Relaxed structures from a DFT study of amorphous Ta40W35Si25

They can include metastable forms and reference structures, such as a clean host or a free molecule. Learned potentials proposed many of the starting structures, and made any amorphous part.

A host's cell (25 Si, 40 Ta and 35 W atoms), relaxed in r2SCAN with forces of up to 0.24 eV/Å left:
100
Lattice="11.6555 -0.3145 0.0779 -0.3079 11.9269 -0.0343 0.0753 -0.033 11.6745" pbc="T T T"
W 10.03 3.898 0.137
Ta 0.13 11.055 0.08
Ta 9.596 0.819 0.215
W 0.974 7.876 0.22
W 5.346 4.021 0.388
Ta 6.596 1.149 0.542
Ta 0.609 2.329 0.597
Si 2.62 4.002 0.654
Ta 3.347 6.572 0.732
W 8.037 7.846 0.859
Si 9.518 10.006 1.129
W 4.706 11.164 1.069
Si 5.42 8.58 1.292
W 7.717 3.295 1.577
Ta 0.388 5.314 1.7
W 2.755 9.305 1.694
Si 10.624 7.533 1.776
Ta 2.172 0.053 2.096
W 3.892 2.17 2.127
Ta 6.097 5.983 2.05
Ta 7.267 10.595 2.182
Ta 9.158 5.547 2.407
W 10.387 2.753 2.502
W 0.223 9.797 2.578
Ta 10.929 0.008 2.723
Si 8.498 1.071 2.712
W 3.562 4.833 2.858
Ta 1.297 2.611 3.414
Si 5.811 3.745 3.404
Ta 6.057 1.172 3.517
Ta 1.183 7.367 3.536
Ta 3.983 7.536 3.456
Ta 9.215 8.888 3.546
Ta 4.79 10.252 3.518
W 6.671 8.045 3.675
Si 3.483 0.408 4.166
W 8.36 3.219 4.193
Si 10.233 6.856 4.674
Ta 10.974 4.39 4.764
W 0.521 11.888 4.813
W 7.987 5.693 4.878
Ta 2.355 9.772 4.92
Ta 3.812 2.86 5.008
Si 7.128 10.255 4.974
W 10.52 1.597 5.146
W 2.1 5.088 5.078
Si 11.367 9.059 5.056
Ta 5.215 5.795 5.251
W 7.979 0.85 5.481
W 5.371 0.106 5.845
Si 3.037 7.285 5.84
Si 1.146 2.834 5.975
Ta 9.641 10.743 6.006
Ta 6.293 3.247 6.094
Ta 5.045 8.92 6.051
W 0.512 7.323 6.256
Ta 7.63 8.05 6.427
W 2.618 0.676 6.537
Ta 8.875 3.434 7.069
W 9.707 6.162 7.062
Si 4.045 4.309 7.195
Si 7.161 5.651 7.191
Ta 0.548 10.086 7.32
W 0.093 1.017 7.455
W 11.499 4.249 7.533
Si 9.277 0.873 7.618
Ta 7.312 10.626 7.697
W 2.123 5.779 7.843
W 4.119 10.827 7.775
Si 9.742 8.803 7.888
Ta 6.746 1.368 8.045
W 2.745 8.542 7.957
W 4.26 1.961 8.113
W 4.84 6.639 8.082
Ta 1.753 2.764 8.69
Si 5.872 8.832 8.748
Ta -0.052 7.281 8.928
W 6.32 4.386 9.068
W 2.043 11.626 9.066
W 9.871 11.082 9.226
Ta 8.106 7.194 9.325
Si 9.553 4.88 9.359
Ta 10.626 2.449 9.525
Ta 3.735 4.509 9.874
Si 1.197 9.38 9.904
Si 7.99 0.186 9.976
Si 2.592 6.934 9.967
W 5.043 11.636 10.038
Si 0.462 0.917 10.107
Si 5.49 2.323 10.208
Ta 8.022 2.783 10.294
Ta 0.847 5.019 10.501
Ta 10.175 8.833 10.583
Ta 3.97 9.021 10.569
W 5.737 6.878 10.805
Ta 7.017 9.814 11.014
Ta 3.287 1.603 11.163
W 7.858 5.364 11.367
Si 10.358 6.345 11.374
Si 2.735 11.022 11.409

A host's cell (25 Si, 40 Ta and 35 W atoms), relaxed in r2SCAN with forces of up to 0.26 eV/Å left:
100
Lattice="11.6424 -0.0787 0.1343 -0.0777 11.7349 -0.0906 0.1321 -0.0916 11.8669" pbc="T T T"
Si 6.658 4.414 0.128
Ta 4.057 2.717 0.17
W 6.719 7.239 0.222
Ta 9.052 5.928 0.358
Ta 11.565 11.466 0.506
Ta 2.446 7.362 0.715
Si 10.315 1.869 0.822
Ta 9.389 8.844 0.834
Ta 11.133 4.228 0.856
Si 0.346 9.068 0.96
W 8.692 11.568 1.129
Ta 5.71 0.08 1.397
W 4.315 5.24 1.431
Si 3.333 9.94 1.383
Si 6.831 9.454 1.471
W 8.495 3.32 1.669
W 1.157 2.239 1.777
Si 1.768 4.84 1.837
W 5.76 2.971 2.268
Ta 11.459 6.855 2.348
Ta 4.807 7.67 2.265
Si 0.748 11.56 2.684
Si 9.609 5.215 2.85
Ta 7.024 5.398 2.801
Ta 3.221 0.474 2.938
W 8.414 7.649 2.905
Si 7.651 1.49 3.106
Ta 10.574 9.721 3.246
Ta 2.03 9.223 3.341
W 5.026 10.051 3.409
Ta 10.256 1.1 3.499
Ta 3.194 3.349 3.495
Ta 7.832 10.686 3.554
Ta 2.31 6.329 3.842
Ta 0.084 4.16 3.873
Si 4.717 5.39 3.998
W 5.586 0.675 4.317
Si 1.225 1.793 4.28
Si 0.225 8.028 4.641
Si 6.483 8.203 4.609
Si 3.944 8.144 4.712
W 6.109 3.133 4.909
Ta 8.868 3.717 4.937
Ta 0.642 11.044 5.142
Ta 9.692 6.464 5.153
Si 8.791 8.888 5.245
Si 3.576 1.659 5.394
W 6.582 5.675 5.603
Ta 3.517 10.727 5.687
W 9.6 11.157 5.734
Ta 7.919 1.266 5.769
Si 0.62 5.974 5.83
W 11.104 1.931 6.108
Ta 6.672 10.481 6.119
Ta 1.787 3.662 6.23
W 3.511 5.916 6.373
Ta 2.11 8.226 6.501
W 4.569 3.483 6.9
W 10.866 8.888 6.946
W 4.994 8.249 6.963
W 10.631 4.353 7.147
W 7.597 7.741 7.134
W 2.038 1.087 7.224
Si 8.461 5.459 7.242
Ta 5.234 0.953 7.473
Si 1.358 10.405 7.451
W 7.362 3.307 7.589
W 10.948 -0.071 7.977
Ta 5.711 5.691 8.125
Si 9.633 2.15 8.205
Ta 8.681 9.911 8.292
Ta 1.084 5.76 8.354
Ta 10.106 6.966 8.629
Si 6.096 10.385 8.643
W 7.619 0.77 8.829
Ta 3.537 10.266 8.761
Ta 0.463 2.788 8.89
W 3.323 4.376 8.924
Si 0.889 8.338 8.877
Ta 3.276 7.281 9.299
W 6.136 8.023 9.423
W 3.305 1.799 9.474
Ta 1.191 -0.035 9.733
W 5.919 3.104 9.707
W 7.809 5.605 9.775
Si 10.879 4.856 10.17
Ta 10.706 9.561 10.321
W 5.358 0.365 10.397
Ta 9.82 0.545 10.428
W 8.926 3.235 10.443
Si 8.576 7.994 10.365
W 4.941 5.653 10.759
W 1.988 9.47 10.949
Ta 7.476 10.348 10.943
Ta 1.95 4.694 11.068
W 0.283 7.033 11.08
Si 1.406 2.043 11.225
Ta 4.876 9.204 11.352
W 3.102 0.083 11.766
W 7.287 1.638 11.76

A host's cell (25 Si, 40 Ta and 35 W atoms), relaxed in r2SCAN with forces of up to 0.29 eV/Å left:
100
Lattice="11.5007 0.2491 -0.1506 0.2493 11.9438 -0.0348 -0.1506 -0.0368 11.8412" pbc="T T T"
W 7.138 6.992 -0.108
Si 10.392 8.684 -0.109
W 4.625 1.287 0.245
Ta 4.911 8.453 0.215
Ta 7.953 9.811 0.225
Ta 3.335 10.938 0.437
Ta 11.44 6.417 0.769
Ta 1.498 8.681 0.765
Ta 10.828 1.715 0.866
W 3.682 3.654 0.895
W 6.465 3.654 1.016
Ta 7.366 0.966 1.129
Si 0.95 3.681 1.296
Si 8.924 3.363 1.418
Ta 10.462 10.906 1.528
Ta 2.933 6.154 1.561
Si 1.319 11.682 1.655
W 5.674 5.946 1.884
Ta 5.627 10.793 2.131
Si 7.367 8.051 2.253
Ta 2.331 1.866 2.386
Ta 8.753 5.814 2.412
W 10.26 8.361 2.467
Si 3.587 9.055 2.456
W 4.985 1.55 2.91
W 8.183 10.326 2.938
Si 9.352 1.135 2.975
W 10.765 3.562 3.086
Si 1.203 7.341 3.08
W 1.018 9.799 3.345
Ta 7.36 3.449 3.584
W 3.157 11.408 3.562
Ta 4.356 4.176 3.825
Si 4.135 6.802 3.818
Ta 0.262 0.681 4.036
W 7.196 0.65 4.01
Si 1.755 3.789 4.039
W 11.155 5.966 3.979
W 6.636 6.146 4.356
Ta 5.81 8.721 4.372
Ta 8.786 7.973 4.71
Ta 3.075 8.917 5.114
Ta 10.054 10.977 5.073
W 2.909 1.618 5.212
W 2.126 6.052 5.191
Ta 9.409 2.153 5.338
Si 5.446 2.266 5.264
W 9.159 5.046 5.287
W 0.105 8.203 5.346
Si 7.497 10.356 5.316
Ta 5.183 11.533 5.306
Si 1.161 10.59 5.673
W 0.25 3.192 5.955
Ta 4.524 6.449 6.342
Ta 6.775 4.205 6.488
W 7.289 0.834 6.616
Ta 3.05 3.92 6.63
W 0.234 0.773 6.955
Ta 7.09 7.389 7.014
Ta 0.181 5.672 7.205
W 4.949 9.123 7.206
Ta 3.119 11.147 7.176
W 10.109 8.108 7.39
W 1.933 8.132 7.466
W 8.255 10.019 7.549
Si 9.458 0.232 7.556
Si 8.967 5.804 7.659
Si 2.397 1.666 7.806
Ta 4.937 1.882 7.787
Si 5.85 11.318 7.822
Ta 9.722 3.304 7.944
W 0.18 10.157 8.028
Si 4.949 4.673 8.404
Si 7.325 2.65 8.493
W 0.814 3.316 8.704
W 2.603 5.855 8.651
W 4.797 7.319 9.175
Si 1.765 11.771 9.318
Ta 7.267 5.184 9.524
Ta 6.463 9.373 9.539
Ta 10.71 1.087 9.587
Ta 10.551 5.638 9.623
W 3.939 0.236 9.716
Ta 7.131 0.339 9.725
W 3.253 3.22 9.662
W 8.594 7.617 9.67
Ta 2.929 9.441 9.73
Ta 9.644 10.182 9.68
Ta 0.382 7.859 9.871
W 5.737 2.83 10.447
Si 11.046 3.383 10.738
Ta 8.544 2.787 10.79
Si 2.712 7.125 10.923
Ta 4.673 5.396 11.044
W 1.582 4.782 11.064
W 0.43 10.716 11.171
Ta 1.646 1.619 11.309
Si 9.073 0.175 11.355
Si 5.667 10.966 11.41
Si 8.911 5.367 11.625

A host's cell (25 Si, 40 Ta and 35 W atoms), relaxed in r2SCAN with forces of up to 0.29 eV/Å left:
100
Lattice="11.9239 -0.3257 -0.0544 -0.3297 11.8634 0.076 -0.0573 0.0786 11.4938" pbc="T T T"
Ta 11.202 6.009 0.03
Ta 1.824 0.852 0.157
W 8.444 6.931 0.193
W 6.348 0.689 0.402
Si 5.862 7.048 0.584
Si 10.771 3.601 0.796
Ta 6.59 9.456 0.945
Ta 3.602 8.31 1.01
Ta 11.302 10.711 0.97
Ta 8.931 -0.213 1.057
W 8.442 2.411 1.114
Si 2.313 6.109 1.344
W 0.679 8.155 1.346
W 7.058 4.923 1.356
Si 0.485 2.329 1.729
Si 1.942 10.497 1.686
Si 3.878 0.705 1.847
W 9.875 8.441 1.757
Ta 2.911 3.179 2.144
Ta 5.681 2.751 2.18
W 0.412 4.969 2.509
Ta 9.483 5.311 2.582
W 4.633 5.848 2.637
W 7.325 7.271 2.77
W 5.775 11.68 2.896
W 10.357 2.169 3.015
W 5.207 8.571 3.332
Ta 1.312 0.524 3.417
Si 7.954 3.244 3.353
Si 10.173 11.352 3.359
Si 11.519 6.809 3.546
Ta 0.134 9.704 3.487
Ta 7.806 9.91 3.461
W 3.462 10.426 3.591
Si 2.607 5.149 3.899
Ta 2.293 7.769 3.901
W 8.391 0.674 4.146
Si 4.581 3.837 4.264
W 9.383 7.943 4.289
W 3.836 1.32 4.375
W 1.159 3.054 4.364
Ta 6.902 5.263 4.548
Si 10.976 4.103 4.55
W 6.352 2.043 5.002
Ta 5.703 10.985 5.425
W 1.016 5.872 5.6
Si -0.104 11.105 5.604
Ta 10.766 1.073 5.74
Si 4.217 8.772 5.713
Ta 8.866 3.21 5.751
Ta 9.836 5.96 5.841
Ta 4.228 6.123 5.813
W -0.089 8.474 5.824
W 9.145 10.463 5.761
Ta 6.836 8.091 5.877
Ta 2.487 10.667 6.096
W 2.892 3.682 6.283
W 1.67 1.295 6.376
Si 5.539 3.938 6.448
W 4.502 1.334 6.972
Ta -0.044 3.844 6.982
W 2.211 7.879 7.058
Ta 7.756 0.664 7.169
W 7.167 5.788 7.28
Ta 9.495 8.305 7.432
Si 7.434 10.017 7.519
Si 9.559 4.589 7.941
Ta 0.204 10.05 8.01
Ta 4.892 10.362 8.04
Si 2.077 5.405 8.055
Si -0.005 1.298 8.242
Ta 7.177 3.178 8.237
Ta -0.218 6.773 8.151
W 9.763 2.162 8.284
Ta 4.524 7.162 8.466
Ta 4.481 4.272 8.733
W 2.752 0.037 8.828
Ta 2.093 2.688 8.963
Si 2.752 9.34 8.967
Ta 9.436 11.042 8.971
W 5.485 1.151 9.307
Ta 7.313 8.241 9.315
Si 9.339 6.545 9.415
W 11.606 4.11 9.532
W 6.666 5.689 9.979
W 6.797 10.906 9.984
Si -0.103 11.559 10.037
Si 8.21 1.391 10.133
Ta 1.773 7.138 10.19
Ta 10.899 8.571 10.247
Si 5.039 8.915 10.32
Ta 8.95 4.132 10.499
Ta 10.918 1.55 10.8
W 6.35 3.274 10.856
W 1.43 9.89 10.894
Si 8.774 9.628 11.135
W 3.921 2.308 11.181
Ta 3.928 11.075 11.205
Ta 1.417 4.054 11.458
Ta 4.236 5.181 11.475
